Relaxed structures from a DFT study of Ni(acac)2 adsorbed on hydroxylated α-Al2O3(0001), with 15.3 bridging OH per nm²

They can include metastable forms and reference structures, such as a clean host or a free molecule. Learned potentials proposed many of the starting structures, and made any amorphous part.

The free adsorbate (C10H14NiO4), relaxed in r2SCAN+rVV10:
29
C10H14NiO4
Ni 0 0.001 0.001
C -1.26 -3.442 1.867
C -1.336 -2.219 1.001
O -0.262 -1.537 0.952
C -2.515 -1.9 0.327
C -2.623 -0.772 -0.486
C -3.908 -0.464 -1.196
O -1.688 0.066 -0.697
H -2.197 -3.994 1.88
H -0.996 -3.147 2.884
H -0.46 -4.09 1.505
H -3.372 -2.549 0.438
H -4.26 0.523 -0.889
H -4.677 -1.204 -0.99
H -3.724 -0.418 -2.27
C 1.26 3.441 -1.869
C 1.336 2.219 -1.002
O 0.261 1.538 -0.951
C 2.515 1.9 -0.327
C 2.622 0.773 0.487
C 3.908 0.464 1.197
O 1.687 -0.065 0.699
H 2.199 3.989 -1.886
H 0.991 3.145 -2.884
H 0.464 4.092 -1.504
H 3.372 2.547 -0.44
H 3.725 0.426 2.272
H 4.257 -0.525 0.896
H 4.679 1.201 0.985

A slab (Al49C10H35NiO88), relaxed in r2SCAN+rVV10 with the first 35 atoms held:
183
Lattice="12.5758 0 0 -6.2879 10.891 0 0 0 31" pbc="T T F"
Al 0.001 0 5
Al 8.085 1.556 5
Al 3.594 3.112 5
Al -0.897 4.668 5
Al 7.187 6.224 5
Al 2.696 7.78 5
Al -1.796 9.335 5
O 11.002 0.59 5.137
O 1.299 1.069 5.137
O 3.871 1.453 5.137
O 6.511 2.146 5.137
O 9.383 2.625 5.137
O -0.621 3.009 5.137
O 2.019 3.702 5.137
O 4.892 4.181 5.137
O 7.464 4.565 5.137
O -2.472 5.258 5.137
O 0.401 5.737 5.137
O 2.972 6.121 5.137
O 5.612 6.814 5.137
O -4.091 7.293 5.137
O -1.519 7.677 5.137
O 1.121 8.369 5.137
O 3.994 8.848 5.137
O 6.565 9.233 5.137
O -3.37 9.925 5.137
O -0.498 10.404 5.137
O 2.074 10.789 5.137
Al 5.391 1.038 6.002
Al 0.899 2.594 6.002
Al 8.984 4.149 6.002
Al 4.492 5.705 6.002
Al 0.001 7.261 6.002
Al -4.49 8.817 6.002
Al 3.594 10.373 6.002
Al 2.695 0.518 6.28
Al 10.78 2.075 6.282
Al 6.289 3.63 6.281
Al 1.796 5.188 6.281
Al -2.693 6.742 6.281
Al 5.39 8.298 6.281
Al 0.898 9.854 6.281
O 4.273 0.069 7.281
O 6.787 0.56 7.277
O 9.597 0.933 7.281
O -0.217 1.62 7.281
O 2.295 2.115 7.282
O 5.104 2.488 7.28
O 7.87 3.176 7.282
O 10.385 3.669 7.281
O 0.614 4.043 7.28
O 3.376 4.734 7.28
O 5.892 5.226 7.277
O 8.702 5.598 7.279
O -1.115 6.289 7.279
O 1.399 6.784 7.277
O 4.209 7.156 7.279
O 6.971 7.842 7.28
O -3.093 8.339 7.276
O -0.284 8.714 7.276
O 2.479 9.402 7.281
O 4.992 9.893 7.277
O -4.777 10.268 7.279
Al 3.592 3.114 8.147
Al 7.191 6.218 8.147
Al -1.795 9.336 8.15
Al 6.285 10.888 8.149
Al 8.083 1.553 8.153
Al -0.896 4.67 8.157
Al 2.695 7.78 8.154
Al 5.384 1.038 8.614
Al 0.896 2.594 8.61
Al 8.988 4.144 8.613
Al 4.489 5.707 8.607
Al -0.001 7.268 8.612
Al -4.491 8.813 8.608
Al 3.584 10.373 8.614
O 8.355 0.121 9.468
O 11.184 0.469 9.47
O 1.101 0.96 9.472
O 3.857 1.681 9.472
O 6.694 2.038 9.464
O 9.202 2.517 9.473
O -0.614 3.219 9.476
O 2.197 3.599 9.474
O 4.709 4.075 9.457
O 7.467 4.782 9.466
O -2.281 5.133 9.472
O 0.213 5.633 9.459
O 2.975 6.353 9.458
O 5.799 6.691 9.468
O 8.302 7.179 9.46
O -1.523 7.903 9.456
O 1.305 8.265 9.466
O 3.811 8.744 9.467
O 6.56 9.444 9.462
O -3.192 9.818 9.46
O -0.69 10.301 9.462
Al 2.68 0.519 10.383
Al 10.788 2.067 10.392
Al 6.288 3.624 10.385
Al 1.799 5.221 10.389
Al -2.681 6.736 10.379
Al 5.388 8.278 10.382
Al 0.891 9.854 10.411
Al 8.067 1.568 10.724
Al 3.58 3.143 10.708
Al -0.887 4.674 10.736
Al 7.179 6.229 10.716
Al 2.677 7.816 10.729
Al -1.823 9.363 10.717
Al 6.254 10.868 10.72
O 4.055 0.014 11.61
O 6.915 0.462 11.582
H 4.81 0.631 11.616
O 9.61 1.095 11.567
O 2.376 2.063 11.609
O 5.103 2.662 11.569
O 7.674 3.101 11.623
O -2.009 3.543 11.628
H 8.422 3.723 11.626
O 0.654 4.335 11.644
O 3.194 4.673 11.603
O 6.048 5.109 11.612
H 3.943 5.293 11.632
O 8.718 5.762 11.575
O -1.311 6.215 11.606
O 1.531 6.701 11.576
H -0.56 6.835 11.613
O 4.217 7.312 11.571
O 6.784 7.761 11.613
O -2.961 8.23 11.581
H 7.544 8.369 11.588
O -0.292 8.9 11.572
O 2.27 9.328 11.631
O 5.137 9.746 11.614
O -4.766 10.454 11.566
O -0.442 1.481 11.658
H 0.41 1.933 11.698
H 3.002 9.966 11.661
H 1.063 3.477 11.799
H -1.596 3.264 12.45
H 6.432 4.805 12.438
H 1.772 6.347 12.434
H -2.643 7.966 12.449
H 5.532 9.488 12.449
H 7.091 0.243 12.5
H 9.789 1.312 12.481
H 2.671 1.758 12.478
H 5.22 2.93 12.484
H 8.901 6.045 12.472
H 4.349 7.604 12.472
H -0.164 9.116 12.499
H -4.548 10.541 12.498
H 2.618 4.092 13.681
H 7.874 2.573 13.785
H -0.54 6.29 13.846
H 6.956 7.947 13.787
O 5.902 0.69 14.431
O 3.284 1.408 14.363
O -1.019 9.207 14.403
O -3.649 9.9 14.404
Ni -2.017 10.746 14.35
C 3.728 2.574 14.649
C -1.457 8.033 14.647
C 6.095 1.92 14.703
C 2.701 3.66 14.687
C -0.425 6.949 14.713
H 0.571 7.386 14.703
C -3.834 8.666 14.673
C 7.53 2.335 14.8
C -2.811 7.723 14.816
C 7.312 8.237 14.785
C 5.078 2.869 14.853
H 1.732 3.25 14.969
H 5.349 3.884 15.113
H -3.076 6.702 15.056
H 6.704 9.065 15.147
H 8.13 1.516 15.196
H 7.65 3.224 15.419
H 2.992 4.455 15.373
H 7.206 7.378 15.448
H -0.56 6.348 15.614

A slab (Al49C10H35NiO88), relaxed in r2SCAN+rVV10 with the first 35 atoms held:
183
Lattice="12.5758 0 0 -6.2879 10.891 0 0 0 31" pbc="T T F"
Al 0.001 0 5
Al 8.085 1.556 5
Al 3.594 3.112 5
Al -0.897 4.668 5
Al 7.187 6.224 5
Al 2.696 7.78 5
Al -1.796 9.335 5
O 11.002 0.59 5.137
O 1.299 1.069 5.137
O 3.871 1.453 5.137
O 6.511 2.146 5.137
O 9.383 2.625 5.137
O -0.621 3.009 5.137
O 2.019 3.702 5.137
O 4.892 4.181 5.137
O 7.464 4.565 5.137
O -2.472 5.258 5.137
O 0.401 5.737 5.137
O 2.972 6.121 5.137
O 5.612 6.814 5.137
O -4.091 7.293 5.137
O -1.519 7.677 5.137
O 1.121 8.369 5.137
O 3.994 8.848 5.137
O 6.565 9.233 5.137
O -3.37 9.925 5.137
O -0.498 10.404 5.137
O 2.074 10.789 5.137
Al 5.391 1.038 6.002
Al 0.899 2.594 6.002
Al 8.984 4.149 6.002
Al 4.492 5.705 6.002
Al 0.001 7.261 6.002
Al -4.49 8.817 6.002
Al 3.594 10.373 6.002
Al 2.696 0.519 6.281
Al 10.78 2.075 6.281
Al 6.289 3.63 6.281
Al 1.797 5.187 6.281
Al -2.694 6.743 6.28
Al 5.39 8.299 6.281
Al 0.899 9.854 6.281
O 4.276 0.066 7.278
O 6.789 0.559 7.276
O 9.598 0.933 7.28
O -0.216 1.622 7.282
O 2.297 2.115 7.279
O 5.106 2.489 7.278
O 7.87 3.177 7.281
O 10.383 3.67 7.279
O 0.615 4.045 7.28
O 3.377 4.733 7.281
O 5.891 5.227 7.279
O 8.7 5.599 7.279
O -1.114 6.287 7.28
O 1.4 6.782 7.279
O 4.208 7.156 7.28
O 6.969 7.845 7.28
O -3.093 8.338 7.276
O -0.283 8.711 7.277
O 2.478 9.401 7.281
O 4.992 9.895 7.279
O -4.776 10.268 7.278
Al -0.896 4.666 8.149
Al 7.188 6.223 8.149
Al -1.795 9.335 8.149
Al 8.084 1.553 8.152
Al 3.595 3.109 8.152
Al 2.696 7.78 8.15
Al -6.287 10.89 8.154
Al 5.388 1.035 8.613
Al 0.898 2.592 8.614
Al 8.98 4.147 8.61
Al 4.489 5.705 8.61
Al -0.001 7.265 8.61
Al -4.492 8.82 8.61
Al 3.59 10.376 8.614
O 8.358 0.12 9.466
O 11.189 0.478 9.47
O 1.112 0.962 9.469
O 3.867 1.675 9.464
O 6.697 2.036 9.462
O 9.199 2.52 9.469
O -0.619 3.236 9.467
O 2.201 3.591 9.471
O 4.703 4.075 9.464
O 7.462 4.787 9.466
O -2.29 5.143 9.468
O 0.215 5.636 9.468
O 2.973 6.345 9.467
O 5.793 6.699 9.471
O 8.295 7.184 9.459
O -1.523 7.897 9.456
O 1.305 8.255 9.472
O 3.809 8.745 9.465
O 6.565 9.455 9.465
O -3.186 9.816 9.462
O -0.683 10.294 9.46
Al 2.695 0.515 10.4
Al 10.785 2.075 10.386
Al 6.285 3.625 10.382
Al 1.798 5.187 10.382
Al -2.697 6.743 10.379
Al 5.39 8.3 10.382
Al 0.897 9.851 10.406
Al -0.014 0.023 10.73
Al 8.066 1.568 10.723
Al 3.571 3.119 10.724
Al -0.921 4.692 10.72
Al 7.165 6.237 10.718
Al 2.674 7.806 10.72
Al -1.812 9.35 10.714
O 6.922 0.453 11.583
H 4.832 0.607 11.618
O 9.611 1.097 11.562
O -0.422 1.546 11.632
O 2.44 2.001 11.604
O 5.118 2.66 11.561
O 7.671 3.103 11.623
O -2.04 3.558 11.619
H 8.424 3.72 11.625
O 0.619 4.228 11.585
O 3.183 4.657 11.622
O 6.038 5.113 11.613
H 3.947 5.26 11.633
O 8.705 5.769 11.574
O -1.326 6.217 11.62
O 1.568 6.663 11.63
H -0.594 6.856 11.627
O 4.216 7.332 11.58
O 6.778 7.772 11.614
O -2.963 8.23 11.575
H 7.534 8.387 11.591
O -0.278 8.876 11.567
O 2.273 9.32 11.628
O 5.148 9.78 11.617
O -4.764 10.439 11.578
O -2.205 10.876 11.619
H 0.343 2.147 11.66
H 3.01 9.952 11.655
H -1.618 3.247 12.424
H 6.423 4.804 12.436
H 2.037 6.359 12.412
H -2.66 7.97 12.449
H 5.557 9.51 12.442
H 7.121 0.214 12.492
H 9.804 1.293 12.477
H 2.733 1.731 12.481
H 5.277 2.883 12.481
H 0.738 4.564 12.473
H 8.888 6.056 12.47
H 4.342 7.665 12.469
H -0.159 9.104 12.494
H -4.56 10.621 12.499
H 8.071 2.497 13.749
H 2.867 4.08 13.713
H 0.142 6.934 13.846
H 6.936 8.038 13.783
O 6.048 0.583 14.434
O 3.474 1.45 14.421
O -1.013 9.143 14.406
O -3.596 9.988 14.44
Ni -1.919 10.737 14.378
C -1.522 7.991 14.626
C 6.32 1.801 14.684
C 7.779 2.137 14.743
C 3.994 2.587 14.685
C 3.031 3.73 14.742
H -1.014 5.9 14.717
C -0.528 6.873 14.707
C -3.855 8.762 14.667
C 5.364 2.81 14.847
C -2.887 7.753 14.783
C 7.269 8.41 14.762
H 8.357 1.248 14.993
H -3.217 6.744 14.992
H 6.689 9.295 15.024
H 5.701 3.809 15.088
H 2.08 3.393 15.155
H 3.428 4.559 15.327
H 7.975 2.93 15.464
H 7.103 7.623 15.498
H 0.073 6.997 15.612

A slab (Al49C10H35NiO88), relaxed in r2SCAN+rVV10 with the first 35 atoms held:
183
Lattice="12.5758 0 0 -6.2879 10.891 0 0 0 31" pbc="T T F"
Al 0.001 0 5
Al 8.085 1.556 5
Al 3.594 3.112 5
Al -0.897 4.668 5
Al 7.187 6.224 5
Al 2.696 7.78 5
Al -1.796 9.335 5
O 11.002 0.59 5.137
O 1.299 1.069 5.137
O 3.871 1.453 5.137
O 6.511 2.146 5.137
O 9.383 2.625 5.137
O -0.621 3.009 5.137
O 2.019 3.702 5.137
O 4.892 4.181 5.137
O 7.464 4.565 5.137
O -2.472 5.258 5.137
O 0.401 5.737 5.137
O 2.972 6.121 5.137
O 5.612 6.814 5.137
O -4.091 7.293 5.137
O -1.519 7.677 5.137
O 1.121 8.369 5.137
O 3.994 8.848 5.137
O 6.565 9.233 5.137
O -3.37 9.925 5.137
O -0.498 10.404 5.137
O 2.074 10.789 5.137
Al 5.391 1.038 6.002
Al 0.899 2.594 6.002
Al 8.984 4.149 6.002
Al 4.492 5.705 6.002
Al 0.001 7.261 6.002
Al -4.49 8.817 6.002
Al 3.594 10.373 6.002
Al 2.696 0.519 6.281
Al 10.78 2.074 6.282
Al 6.289 3.63 6.281
Al 1.797 5.187 6.281
Al -2.694 6.743 6.28
Al 5.39 8.299 6.281
Al 0.899 9.854 6.281
O 4.276 0.066 7.278
O 6.789 0.559 7.277
O 9.597 0.933 7.281
O -0.216 1.622 7.283
O 2.297 2.115 7.279
O 5.106 2.489 7.278
O 7.869 3.177 7.282
O 10.383 3.67 7.279
O 0.615 4.045 7.279
O 3.377 4.733 7.281
O 5.891 5.227 7.279
O 8.7 5.599 7.279
O -1.114 6.288 7.279
O 1.4 6.783 7.279
O 4.208 7.156 7.279
O 6.969 7.845 7.28
O -3.093 8.338 7.276
O -0.282 8.711 7.277
O 2.478 9.401 7.281
O 4.992 9.895 7.279
O -4.776 10.268 7.278
Al -0.896 4.666 8.149
Al 7.188 6.223 8.149
Al -1.795 9.335 8.149
Al 8.084 1.554 8.153
Al 3.596 3.109 8.151
Al 2.697 7.779 8.15
Al -6.287 10.889 8.155
Al 5.388 1.035 8.613
Al 0.897 2.591 8.613
Al 8.98 4.147 8.61
Al 4.489 5.704 8.61
Al -0.001 7.265 8.61
Al -4.492 8.82 8.61
Al 3.589 10.377 8.614
O 8.357 0.121 9.467
O 11.188 0.477 9.471
O 1.111 0.959 9.468
O 3.867 1.675 9.463
O 6.696 2.037 9.464
O 9.199 2.52 9.469
O -0.619 3.235 9.468
O 2.2 3.591 9.471
O 4.703 4.075 9.465
O 7.462 4.787 9.467
O -2.29 5.144 9.467
O 0.216 5.636 9.467
O 2.974 6.345 9.466
O 5.793 6.699 9.471
O 8.295 7.184 9.46
O -1.522 7.896 9.456
O 1.305 8.255 9.473
O 3.809 8.745 9.465
O 6.564 9.454 9.464
O -3.185 9.815 9.462
O -0.683 10.294 9.46
Al 2.694 0.514 10.397
Al 10.784 2.074 10.388
Al 6.284 3.626 10.385
Al 1.799 5.186 10.38
Al -2.697 6.743 10.379
Al 5.391 8.3 10.382
Al 0.897 9.851 10.408
Al -0.014 0.022 10.732
Al 8.065 1.569 10.724
Al 3.57 3.117 10.722
Al -0.921 4.691 10.718
Al 7.166 6.238 10.718
Al 2.675 7.807 10.719
Al -1.812 9.351 10.714
O 6.92 0.454 11.585
H 4.83 0.607 11.623
O 9.609 1.099 11.565
O -0.422 1.546 11.632
O 2.435 1.999 11.596
O 5.115 2.662 11.566
O 7.672 3.104 11.623
O -2.04 3.559 11.618
H 8.427 3.72 11.624
O 0.618 4.232 11.589
O 3.184 4.654 11.623
O 6.038 5.114 11.614
H 3.951 5.255 11.634
O 8.706 5.769 11.575
O -1.325 6.216 11.621
O 1.575 6.661 11.633
H -0.592 6.856 11.628
O 4.217 7.332 11.58
O 6.778 7.773 11.614
O -2.957 8.228 11.58
H 7.533 8.39 11.592
O -0.278 8.877 11.568
O 2.273 9.32 11.628
O 5.148 9.779 11.617
O -4.763 10.436 11.574
O -2.207 10.876 11.619
H 0.344 2.146 11.66
H 3.009 9.953 11.658
H -1.618 3.25 12.424
H 6.428 4.808 12.437
H 2.061 6.347 12.401
H -2.633 7.956 12.444
H 5.555 9.51 12.444
H 7.115 0.228 12.499
H 9.79 1.309 12.48
H 2.713 1.712 12.472
H 5.239 2.908 12.485
H 0.72 4.595 12.469
H 8.893 6.053 12.47
H 4.345 7.664 12.468
H -0.161 9.124 12.49
H -4.554 10.588 12.499
H 2.705 4.049 13.688
H 7.91 2.607 13.781
H 0.319 7.047 13.771
H 7.029 7.926 13.784
O 3.343 1.37 14.42
O -0.947 9.183 14.398
Ni -1.952 10.716 14.385
O 5.965 0.665 14.451
O -3.578 9.862 14.455
C -1.379 7.998 14.606
C 6.159 1.897 14.711
C 3.79 2.54 14.677
C 2.762 3.627 14.701
H -0.744 5.944 14.679
C -0.317 6.944 14.653
C -3.756 8.621 14.68
C 7.595 2.314 14.791
C -2.725 7.674 14.775
C 7.394 8.179 14.789
C 5.141 2.846 14.858
H 1.791 3.215 14.97
H -2.986 6.644 14.976
H 8.206 1.477 15.127
H 5.412 3.865 15.099
H 6.785 8.99 15.188
H 3.045 4.424 15.389
H 7.299 7.296 15.42
H 7.727 3.168 15.456
H 0.305 7.105 15.538
